Relaxed point defects in Mg2NBr (Pna21)

Each is one defect in a periodic cell, named by the atoms that it adds and removes. Nearby atoms may have rearranged, and its site needn't be the most stable one. Unless it was free, the lattice is the bulk crystal's, which may come from another functional.

Li in place of one Mg atom (Br16LiMg31N16, charge +1), loosely relaxed in r2SCAN:
64
Lattice="-6.3721 -7.8761 6.1305 6.3721 -7.8761 6.1305 -6.3721 7.8761 6.1305" pbc="T T T"
Mg -2.219 -1.689 2.48
Mg 0.947 -2.493 2.852
N -0.395 -1.026 3.014
Mg -3.321 -3.521 4.752
Mg -0.257 -0.386 4.89
Mg -0.775 -5.28 5.643
Mg -3.965 -6.448 5.745
Mg 2.424 -6.386 5.771
Mg -3.741 1.33 5.813
N -2.698 -4.927 6.001
Br -5.728 -2.913 6.02
N -5.878 -6.818 6.132
N 0.49 -6.74 6.078
N 3.701 -4.903 6.147
Br 0.621 -2.879 6.077
Br -2.538 -1.006 6.087
N -5.705 1.016 6.123
Br -5.721 5.039 6.138
N -2.646 2.962 6.174
Mg -2.978 -4.386 7.874
Mg -6.142 -7.395 8.01
Mg 0.236 -7.248 7.982
Mg -6.079 0.629 8.043
Mg 3.421 -4.458 8.061
Mg -2.963 3.452 8.079
Mg -5.446 -2.353 8.698
Mg 0.901 -10.133 8.818
Mg -2.256 -9.269 8.838
Mg -8.594 -1.44 8.832
Mg 0.976 -2.473 8.896
N 2.712 -10.937 8.968
Br -6.864 3.021 8.996
Br 2.763 -6.914 9.142
N -6.708 -0.897 9.139
N -3.498 -10.778 9.23
N -0.386 -8.701 9.187
Br -3.651 -6.85 9.179
Br -0.479 -4.838 9.243
N -3.697 -3.149 9.246
Br -3.587 0.971 9.163
Br -6.809 -4.912 9.261
N -0.407 -1.09 9.273
Mg -2.314 -1.696 9.361
Mg -4.426 -4.376 10.659
Mg -6.484 -0.36 11.045
Mg -3.263 -11.265 11.146
Mg -0.117 -8.27 11.098
Mg -9.555 -3.413 11.121
Mg -0.147 -0.427 11.127
Li -4.033 -7.119 11.754
Mg -0.046 -5.153 11.762
Mg -0.767 -13.195 11.953
Mg -7.054 -5.187 12.111
Br -2.603 -0.95 12.138
Br -5.87 -2.6 12.249
Br -8.993 -0.909 12.224
Br -2.465 -8.9 12.266
N -5.847 -6.858 12.307
N -4.997 -5.532 12.281
Mg -4.146 -4.69 14.005
Mg -6.234 -7.49 14.213
Br -6.783 -4.932 15.237
N -3.492 -10.812 15.348
Br -3.694 -6.979 15.256

Li in place of one Mg atom (Br16LiMg31N16, charge +3, atomic moments summing to 1.3 μB), loosely relaxed in r2SCAN:
64
Lattice="-6.3721 -7.8761 6.1305 6.3721 -7.8761 6.1305 -6.3721 7.8761 6.1305" pbc="T T T"
Mg -2.334 -1.556 2.532
Mg 0.947 -2.546 2.588
N -0.417 -1.122 2.953
Mg -0.45 -1.138 4.866
Mg -3.466 -3.435 4.995
Mg 2.292 -6.39 5.722
Mg -3.797 1.299 5.699
Mg -0.92 -5.369 5.759
Mg -4.06 -6.448 5.876
Br -5.789 4.982 6.025
N 0.387 -6.819 6.065
N 3.607 -4.955 6.114
N -2.805 -4.915 6.123
Br 0.577 -3.038 6.103
Br -5.871 -2.937 6.079
N -5.734 0.924 6.052
N -2.683 2.907 6.096
N -5.979 -6.881 6.159
Br -2.567 -1.006 6.19
Mg 0.191 -7.373 7.968
Mg 3.359 -4.499 8.028
Mg -3.014 -4.442 8.04
Mg -6.098 0.52 7.967
Mg -2.965 3.358 8.025
Mg -6.192 -7.395 8.063
Mg -5.461 -2.428 8.719
Mg -2.293 -9.354 8.757
Mg 0.966 -2.401 8.841
Mg -8.598 -1.534 8.762
Br -7.016 2.965 8.79
Mg 0.855 -10.301 8.877
Mg -2.262 -1.479 9.005
N -3.551 -10.861 9.136
Br 2.761 -6.972 9.089
Br -3.663 -6.925 9.064
N -6.737 -0.968 9.102
N -0.337 -0.909 9.15
N 2.736 -10.839 9.194
N -0.423 -8.83 9.158
Br -0.497 -4.868 9.189
N -3.603 -2.968 9.23
Br -3.657 0.969 9.17
Br -6.774 -4.955 9.264
Mg -3.285 -11.337 11.048
Mg -6.611 -0.389 10.992
Mg -0.187 -8.37 11.061
Mg -3.879 -3.452 11.108
Mg -9.656 -3.429 11.082
Mg -0.19 -0.465 11.107
Li -3.836 -6.946 11.473
Mg -0.071 -5.256 11.66
Mg -7.134 -5.015 11.865
Mg -0.863 -13.265 11.953
Br -2.646 -8.903 12.223
Br -2.677 -1.219 12.151
Br -9.079 -0.966 12.199
Br -6.034 -2.685 12.275
N -4.212 -5.24 12.501
N -5.299 -5.959 12.585
Mg -5.996 -7.145 14.446
Mg -3.289 -4.65 14.416
N -3.54 -10.846 15.303
Br -6.845 -4.866 15.32
Br -3.608 -6.995 15.404

Li in place of one Mg atom (Br16LiMg31N16, charge +2, atomic moments summing to 0.6 μB), loosely relaxed in r2SCAN:
64
Lattice="-6.3721 -7.8761 6.1305 6.3721 -7.8761 6.1305 -6.3721 7.8761 6.1305" pbc="T T T"
Mg -2.21 -1.67 2.475
Mg 0.953 -2.482 2.843
N -0.387 -1.018 3.018
Mg -3.317 -3.494 4.767
Mg -0.294 -0.456 4.901
Mg -0.764 -5.295 5.6
Mg -3.954 -6.428 5.759
Mg 2.428 -6.39 5.767
Mg -3.775 1.315 5.762
N -2.672 -4.914 5.98
Br -5.737 -2.914 6.004
N -5.868 -6.799 6.142
N 0.493 -6.753 6.068
Br 0.614 -2.835 6.083
Br -2.516 -0.966 6.122
N -5.721 1.005 6.126
N 3.7 -4.9 6.152
N -2.706 2.951 6.181
Br -5.691 5.095 6.15
Mg -2.897 -4.335 7.845
Mg -6.143 -7.384 8.015
Mg 0.204 -7.202 7.983
Mg -6.073 0.593 8.042
Mg 3.388 -4.459 8.059
Mg -3.051 3.415 8.09
Mg -5.431 -2.363 8.678
Mg 0.943 -10.06 8.835
Mg -2.239 -9.313 8.789
Mg -8.59 -1.458 8.843
Mg 0.965 -2.466 8.909
Br -6.879 3.027 8.919
N 2.724 -10.912 8.983
Br 2.763 -6.923 9.13
Br -3.629 -6.824 9.12
N -6.702 -0.927 9.146
N -3.502 -10.786 9.232
N -0.399 -8.682 9.164
N -3.679 -3.152 9.227
Br -3.593 0.97 9.183
Br -0.481 -4.823 9.302
N -0.416 -1.084 9.3
Br -6.785 -4.956 9.358
Mg -2.321 -1.688 9.414
Mg -4.387 -4.434 10.568
Mg -6.475 -0.386 11.047
Mg -3.256 -11.26 11.149
Mg -0.16 -8.24 11.079
Mg -9.601 -3.414 11.121
Mg -0.143 -0.414 11.153
Li -4.035 -7.225 11.518
Mg -0.037 -5.125 11.881
Mg -0.766 -13.183 11.979
Br -2.616 -0.962 12.143
Mg -7.128 -5.09 12.172
Br -5.818 -2.735 12.233
Br -8.951 -0.924 12.205
Br -2.482 -8.89 12.27
N -5.801 -6.797 12.325
N -4.932 -5.67 12.311
Mg -4.163 -4.674 14.092
Mg -6.285 -7.453 14.292
Br -3.712 -6.969 15.245
Br -6.774 -4.931 15.16
N -3.504 -10.815 15.348

Li in place of one Mg atom (Br40LiMg79N40, charge -1), relaxed in r2SCAN:
160
Lattice="0 15.7522 0 6.3721 7.8761 -12.2609 -12.7442 7.8761 -6.1305" pbc="T T T"
Li -6.238 16.141 -16.591
Mg -3.016 19.149 -16.468
Mg -6.172 24.14 -16.492
Mg -2.979 27.075 -16.5
Mg -2.309 14.333 -15.685
Mg -5.508 21.121 -15.688
Mg -2.301 22.163 -15.705
Mg -5.462 29.085 -15.741
N -3.572 12.825 -15.353
N -6.784 14.715 -15.361
Br -3.639 16.726 -15.353
Br -0.47 18.722 -15.375
Br -6.863 18.769 -15.372
N -0.397 22.624 -15.351
Br -3.668 24.61 -15.379
Br -6.859 26.556 -15.379
Br -0.488 26.587 -15.38
N -0.39 14.752 -15.345
N -3.59 20.69 -15.344
N -6.768 22.632 -15.347
Mg -6.553 15.291 -13.513
Mg -3.406 12.327 -13.436
Mg 2.997 12.313 -13.425
Mg -0.207 15.242 -13.427
Mg -3.395 20.206 -13.425
Mg 2.986 20.206 -13.424
Mg -6.572 23.128 -13.432
Mg -0.202 23.119 -13.432
Mg -4.076 17.214 -12.684
Mg -7.258 18.242 -12.689
Mg 2.302 9.324 -12.61
Mg -0.89 10.364 -12.635
Mg 2.296 17.207 -12.63
Mg -0.894 18.239 -12.639
Mg 5.49 18.241 -12.627
Mg -4.075 25.085 -12.637
Mg -7.252 26.127 -12.64
Mg 5.481 10.315 -12.547
N -2.794 10.818 -12.289
N 3.572 10.816 -12.264
Br -5.874 12.776 -12.282
Br 0.49 12.793 -12.314
Br -9.074 14.78 -12.283
Br -2.692 14.767 -12.295
Br 3.678 14.779 -12.316
N -5.976 16.765 -12.301
N 0.39 16.754 -12.282
N -9.16 18.688 -12.291
N -2.796 18.695 -12.283
N 3.581 18.689 -12.283
Br -5.877 20.693 -12.29
Br 0.479 20.666 -12.309
Br -9.062 22.648 -12.317
Br 3.646 22.635 -12.336
Br -2.691 22.658 -12.304
N -5.977 24.633 -12.28
N 0.389 24.628 -12.283
N -9.159 26.575 -12.288
Mg 0.207 8.389 -10.361
Mg -9.358 11.297 -10.363
Mg -2.993 11.314 -10.372
Mg -6.186 16.253 -10.395
Mg 0.198 16.265 -10.361
Mg -9.344 19.183 -10.374
Mg -2.997 19.177 -10.366
Mg 3.401 19.181 -10.36
Mg -6.18 24.142 -10.363
Mg 3.414 11.303 -10.34
Mg 4.095 6.406 -9.587
Mg -5.488 13.266 -9.583
Mg 0.883 13.27 -9.572
Mg -8.676 14.288 -9.572
Mg -2.303 14.306 -9.566
Mg 4.074 14.298 -9.564
Mg -5.488 21.146 -9.568
Mg 0.884 21.139 -9.569
Mg -8.678 22.186 -9.564
Mg -2.301 22.178 -9.571
Br -10.032 24.606 -9.275
Br -3.687 8.86 -9.245
Br 2.677 8.858 -9.241
Br -6.865 10.832 -9.225
Br -0.508 10.841 -9.245
N -9.957 12.802 -9.211
N -3.583 12.819 -9.217
N 2.782 12.822 -9.218
N -6.771 14.752 -9.226
N -0.398 14.756 -9.214
Br -10.05 16.741 -9.239
Br -3.691 16.732 -9.239
Br 2.684 16.73 -9.247
Br -6.86 18.715 -9.237
Br -0.507 18.708 -9.241
N -9.95 20.688 -9.227
N -3.583 20.693 -9.219
N 2.782 20.687 -9.226
N -6.769 22.631 -9.215
N -0.398 22.628 -9.221
Mg -6.586 7.365 -7.294
Mg -0.195 7.366 -7.303
Mg -9.78 12.298 -7.29
Mg -3.393 12.323 -7.3
Mg 2.988 12.323 -7.305
Mg -6.577 15.245 -7.309
Mg -0.198 15.246 -7.294
Mg -9.762 20.201 -7.304
Mg -3.388 20.197 -7.302
Mg 3.008 20.218 -7.307
Mg -4.078 9.328 -6.501
Mg 2.305 9.322 -6.51
Mg -7.273 10.356 -6.49
Mg -0.888 10.362 -6.499
Mg -10.444 17.209 -6.5
Mg -4.075 17.204 -6.502
Mg 2.301 17.212 -6.494
Mg -7.258 18.237 -6.507
Mg -0.884 18.242 -6.485
Mg -10.481 9.319 -6.431
Br 0.495 4.924 -6.19
Br -2.695 6.901 -6.183
N -12.358 8.86 -6.186
N 0.395 8.876 -6.155
N -2.795 10.813 -6.153
Br -12.255 12.816 -6.193
Br -5.878 12.797 -6.179
Br 0.49 12.789 -6.189
Br -9.06 14.776 -6.183
Br -2.697 14.774 -6.186
N -5.979 16.75 -6.155
N -12.346 16.752 -6.152
N -9.159 18.693 -6.155
N -2.794 18.69 -6.154
Br -12.249 20.634 -6.217
Br -5.869 20.665 -6.175
Br -9.051 22.632 -6.188
N -5.981 8.875 -6.149
N -9.171 10.805 -6.132
N 0.397 16.753 -6.145
Mg -6.176 8.388 -4.229
Mg 0.209 8.381 -4.236
Mg -2.986 11.302 -4.233
Mg -6.173 16.26 -4.235
Mg 0.207 16.266 -4.219
Mg -2.976 19.182 -4.231
Mg -5.484 5.391 -3.428
Mg 0.88 5.377 -3.43
Mg -2.296 6.422 -3.434
Mg -5.486 13.261 -3.435
Mg 0.887 13.263 -3.438
Mg -2.301 14.298 -3.431
Br -0.501 2.98 -3.155
N -3.579 4.938 -3.082
N -0.393 6.876 -3.089
Br -3.676 8.853 -3.115
Br -0.497 10.823 -3.129
N -3.582 12.81 -3.087
N -0.398 14.74 -3.1
Br -3.683 16.733 -3.119
Mg -0.193 7.365 -1.168
Mg -0.199 15.255 -1.177
